Relaxed surfaces of Lu5Ge3 (P63/mcm)

Miller indices refer to the conventional cell with roughly a = 8.2 Å, c = 6.2 Å. A slab's termination, or an adsorbate's site, needn't be the most stable one. Unless it was free, the lattice is the bulk crystal's, which may come from another functional.

A (0001) slab (12 Ge and 20 Lu atoms), relaxed in r2SCAN:
32
Lattice="8.2427 0 0 -4.1214 7.1384 0 0 0 27.6185" pbc="T T F"
Lu 0 4.759 7.73
Ge -1.544 2.847 9.104
Ge 2.427 4.378 9.104
Ge -0.883 7.052 9.104
Lu 6.191 0.038 9.389
Lu 1.059 1.758 9.389
Lu 5.114 5.342 9.389
Lu 4.121 2.379 10.539
Lu 0 4.759 10.8
Ge 5.006 0.02 12.248
Ge 1.636 2.793 12.248
Ge 5.722 4.325 12.248
Lu -1 1.749 12.315
Lu 3.107 5.398 12.315
Lu -2.107 7.13 12.315
Lu 4.121 2.379 13.741
Lu 0 4.759 13.877
Lu 6.228 0.008 15.304
Lu 1.014 1.74 15.304
Lu 5.121 5.39 15.304
Ge -1.601 2.813 15.371
Ge 2.485 4.345 15.371
Ge -0.885 7.118 15.371
Lu 4.121 2.379 16.819
Lu 0 4.759 17.079
Lu -0.993 1.796 18.229
Lu 3.062 5.38 18.229
Lu -2.07 7.1 18.229
Ge 5.005 0.087 18.515
Ge 1.694 2.761 18.515
Ge 5.665 4.291 18.515
Lu 4.121 2.379 19.889

A (0001) slab (12 Ge and 20 Lu atoms), relaxed in r2SCAN with the first 16 atoms held:
32
Lattice="8.2427 0 0 -4.1214 7.1384 0 0 0 26.0712" pbc="T T F"
Ge 3.244 0 10.715
Lu 6.255 0 10.715
Lu 0.994 1.721 10.715
Ge -1.622 2.809 10.715
Ge 2.5 4.329 10.715
Lu -3.127 5.417 10.715
Lu 4.121 2.379 12.262
Lu 0 4.759 12.262
Lu 1.988 0 13.809
Ge 4.999 0 13.809
Lu -0.994 1.721 13.809
Ge 1.622 2.809 13.809
Ge -2.5 4.329 13.809
Lu 3.127 5.417 13.809
Lu 4.121 2.379 15.357
Lu 0 4.759 15.357
Ge 5.095 0 7.746
Ge 1.574 2.726 7.746
Ge -2.547 4.412 7.746
Lu 2.13 0 7.786
Lu -1.065 1.845 7.786
Lu 3.056 5.294 7.786
Lu 4.121 2.379 8.996
Lu 0 4.759 8.996
Lu 6.195 0 16.715
Lu 1.024 1.774 16.715
Lu -3.097 5.365 16.715
Ge 3.269 0 17.091
Ge -1.634 2.831 17.091
Ge 2.487 4.308 17.091
Lu 4.121 2.379 18.469
Lu 0 4.759 18.469

A (10-12) slab (24 Ge and 40 Lu atoms), relaxed in r2SCAN:
64
Lattice="8.2427 0 0 0 15.5606 0 0 0 25.9925" pbc="T T F"
Ge 6.797 4.334 7.696
Ge 5.567 12.115 7.696
Lu 8.092 6.742 8.193
Lu 4.272 14.522 8.193
Lu 1.069 3.492 8.285
Lu 3.053 11.272 8.285
Ge 3.28 1.778 8.699
Ge 0.841 9.558 8.699
Lu 6.192 1.972 8.97
Lu 4.279 4.653 8.976
Lu 6.172 9.752 8.97
Lu 8.085 12.434 8.976
Lu 1.054 0.314 9.668
Lu 3.067 8.094 9.668
Ge 5.719 7.113 9.884
Ge 6.645 14.894 9.884
Ge 1.687 5.62 10.226
Ge 2.434 13.401 10.226
Lu 7.266 4.689 10.892
Lu 5.098 12.47 10.892
Lu 4.108 0.237 11.125
Lu 0.014 8.017 11.125
Lu 2.047 3.092 11.612
Ge 5.016 3.084 11.552
Lu 2.074 10.872 11.612
Ge 7.348 10.864 11.552
Lu 4.097 5.84 12.016
Lu 0.025 13.62 12.016
Lu 7.249 1.497 12.274
Lu 5.115 9.277 12.274
Ge 1.629 0.5 12.702
Ge 2.492 8.28 12.702
Ge 6.614 6.885 13.291
Ge 5.75 14.665 13.291
Lu 0.994 5.889 13.719
Lu 3.127 13.669 13.719
Lu 4.146 1.545 13.976
Lu 8.218 9.326 13.976
Ge 3.226 4.301 14.441
Lu 6.195 4.293 14.381
Ge 0.895 12.082 14.441
Lu 6.169 12.074 14.381
Lu 4.135 7.148 14.868
Lu 8.229 14.929 14.868
Lu 0.976 2.696 15.1
Lu 3.145 10.476 15.1
Ge 6.556 1.765 15.766
Ge 5.808 9.545 15.766
Ge 2.523 0.272 16.109
Ge 1.598 8.052 16.109
Lu 7.188 7.071 16.324
Lu 5.176 14.852 16.324
Lu 3.963 2.732 17.016
Lu 2.051 5.414 17.022
Lu 0.158 10.512 17.016
Lu 2.071 13.194 17.022
Ge 4.962 5.608 17.293
Ge 7.402 13.388 17.293
Lu 7.174 3.894 17.707
Lu 5.19 11.674 17.707
Lu 0.151 0.644 17.8
Lu 3.97 8.424 17.8
Ge 1.446 3.051 18.297
Ge 2.675 10.831 18.297

A (11-22) slab (30 Ge and 50 Lu atoms), relaxed in r2SCAN:
80
Lattice="10.3077 0 0 0 14.2768 0 0 0 26.5592" pbc="T T F"
Ge 7.375 0 7.83
Lu 2.172 1.739 8.029
Lu 2.172 12.538 8.029
Ge 6.52 4.367 8.123
Ge 6.52 9.91 8.123
Lu 8.706 2.469 8.167
Lu 3.678 4.709 8.177
Lu 3.678 9.568 8.177
Lu 8.706 11.808 8.167
Lu 6.599 7.138 8.405
Ge 0.792 4.257 8.54
Lu 0.943 7.138 8.532
Ge 0.792 10.02 8.54
Ge 0.139 0 8.924
Lu 5.502 1.74 8.978
Lu 5.502 12.537 8.978
Ge 3.818 7.138 9.773
Lu 8.964 5.368 10.138
Lu 8.964 8.909 10.138
Ge 3.331 2.819 10.557
Ge 3.331 11.458 10.557
Lu 8.034 0 10.748
Lu 0.362 2.32 10.795
Lu 5.492 4.824 10.812
Lu 5.492 9.453 10.812
Lu 0.362 11.957 10.795
Lu 3.139 0 10.879
Ge 7.764 2.819 11.043
Ge 7.764 11.457 11.043
Lu 2.148 5.402 11.402
Lu 2.148 8.875 11.402
Ge 7.193 7.138 11.525
Ge 0.683 0 12.591
Lu 5.727 1.716 12.666
Lu 5.727 12.561 12.666
Ge 0.042 4.326 12.989
Ge 0.042 9.951 12.989
Lu 10.043 7.138 13.143
Lu 2.279 2.439 13.28
Lu 7.433 4.734 13.28
Lu 7.433 9.542 13.28
Lu 2.279 11.837 13.28
Lu 4.823 7.138 13.416
Ge 4.516 4.326 13.57
Ge 4.516 9.951 13.57
Lu 9.138 1.716 13.893
Lu 9.138 12.561 13.893
Ge 3.875 0 13.968
Ge 7.672 7.138 15.035
Lu 2.41 5.402 15.157
Lu 2.41 8.875 15.157
Ge 7.101 2.819 15.516
Ge 7.101 11.457 15.516
Lu 1.418 0 15.68
Lu 9.373 4.824 15.747
Lu 9.373 9.453 15.747
Lu 6.831 0 15.811
Lu 4.196 2.32 15.765
Lu 4.196 11.957 15.765
Ge 1.226 2.819 16.002
Ge 1.226 11.458 16.002
Lu 5.901 5.368 16.422
Lu 5.901 8.909 16.422
Ge 0.74 7.138 16.787
Ge 4.419 0 17.635
Lu 9.363 1.74 17.581
Lu 9.363 12.537 17.581
Ge 3.765 4.257 18.019
Lu 3.614 7.138 18.027
Ge 3.765 10.02 18.019
Lu 8.266 7.138 18.154
Lu 6.159 2.469 18.392
Ge 8.345 4.367 18.436
Lu 0.879 4.709 18.382
Lu 0.879 9.568 18.382
Ge 8.345 9.91 18.436
Lu 6.159 11.808 18.392
Lu 2.386 1.739 18.53
Lu 2.386 12.538 18.53
Ge 7.49 0 18.729

A (10-11) slab (18 Ge and 30 Lu atoms), relaxed in r2SCAN:
48
Lattice="8.2427 0 0 4.1214 9.4479 0 0 0 29.3516" pbc="T T F"
Lu 1.018 1.827 7.918
Ge 6.776 0.709 8.321
Lu 4.301 7.741 8.41
Ge 4.911 4.992 8.88
Lu 4.331 2.138 8.991
Lu 10.303 5.135 8.96
Ge 6.589 9.269 9.326
Lu 7.236 3.829 9.962
Lu 9.275 8.41 10.024
Ge 1.604 2.911 10.68
Lu 8.223 0.363 10.843
Ge 3.281 7.028 11.142
Lu 6.292 7.046 11.1
Ge 5.746 1.767 11.607
Lu 4.124 4.178 11.558
Lu 3.118 0.948 12.304
Lu 9.245 5.807 12.304
Ge 6.616 4.969 13.013
Lu 8.248 2.502 13.106
Lu 10.212 9.143 13.524
Ge 4.991 9.141 13.554
Lu 4.139 6.32 13.872
Ge 2.492 3.84 14.022
Lu 7.253 7.819 14.631
Lu 5.111 3.006 14.72
Ge 9.872 6.984 15.33
Lu 8.225 4.504 15.48
Lu 2.152 1.682 15.828
Ge 7.373 1.683 15.797
Lu 4.116 8.322 16.246
Ge 5.748 5.855 16.338
Lu 5.124 0.428 17.047
Lu 3.119 5.017 17.047
Ge 6.619 9.058 17.745
Lu 8.24 6.646 17.793
Ge 9.083 3.796 18.21
Lu 6.072 3.778 18.252
Lu 8.262 1.013 18.508
Ge 10.76 7.914 18.672
Lu 3.089 2.415 19.327
Lu 5.129 6.996 19.389
Ge 5.775 1.555 20.026
Lu 10.303 5.689 20.392
Lu 8.033 8.687 20.361
Ge 7.453 5.833 20.472
Lu 8.063 3.084 20.941
Ge 1.467 0.667 21.031
Lu 11.346 8.998 21.433
